Relaxed structures from a DFT study of a free-standing (111) film of 5 cation layers cut from cubic (fluorite, Fm-3m) CeO2; with 1 NH3 taken up on each face per 51 Å² cell

They can include metastable forms, forms that only their symmetry keeps from distorting, and reference structures, such as a clean host or a free molecule. Many lattices were held, and may come from another functional. Learned potentials proposed many of the starting structures, and made any amorphous part.

A film (20 Ce, 6 H, 2 N and 40 O atoms), relaxed in r2SCAN+rVV10:
68
Lattice="7.6747 0 0 3.8374 6.6465 0 0 0 32.5" pbc="T T F"
H 1.095 0.618 6.986
H 2.753 0.648 6.982
H 1.898 2.069 6.975
N 1.916 1.114 7.31
O 5.754 3.335 9.22
O 9.591 3.401 9.21
O 7.731 6.625 9.211
O 11.452 6.624 9.21
Ce 1.917 1.119 9.956
Ce 5.754 1.111 10.009
Ce 3.828 4.447 10.009
Ce 7.68 4.447 10.01
O 3.813 2.214 10.769
O 7.695 2.214 10.769
O 5.754 5.576 10.769
O 9.592 5.55 10.832
O 1.917 1.12 12.335
O 5.754 1.136 12.315
O 3.849 4.435 12.315
O 7.659 4.435 12.315
Ce 3.831 2.225 13.111
Ce 7.677 2.224 13.112
Ce 5.754 5.556 13.112
Ce 9.592 5.551 13.123
O 3.842 0.007 13.896
O 7.666 0.008 13.895
O 5.755 3.335 13.905
O 9.591 3.343 13.896
O 3.831 2.225 15.462
O 7.677 2.223 15.466
O 5.752 5.557 15.466
O 9.593 5.552 15.475
Ce 5.754 3.335 16.246
Ce 3.835 0.013 16.251
Ce 7.674 0.012 16.256
Ce 9.592 3.334 16.251
O 1.921 1.122 17.039
O 5.75 1.125 17.035
O 3.837 4.437 17.035
O 7.671 4.442 17.027
O 3.836 0.004 18.605
O 7.672 0.011 18.597
O 5.761 3.339 18.607
O 9.585 3.34 18.606
Ce 1.921 1.122 19.391
Ce 5.75 1.123 19.389
Ce 3.836 4.438 19.389
Ce 7.673 4.443 19.378
O 3.835 2.227 20.166
O 7.673 2.211 20.187
O 5.741 5.559 20.187
O 9.606 5.559 20.187
O 1.94 1.132 21.733
O 5.732 1.133 21.732
O 3.836 4.417 21.732
O 7.673 4.443 21.67
Ce 3.836 2.227 22.546
Ce 7.673 2.236 22.492
Ce 5.761 5.547 22.492
Ce 9.585 5.546 22.492
O 7.673 0.012 23.282
O 5.812 3.368 23.292
O 9.534 3.368 23.291
O 7.674 6.592 23.291
N 3.836 2.223 25.191
H 3.895 1.266 25.516
H 2.981 2.649 25.525
H 4.636 2.749 25.522
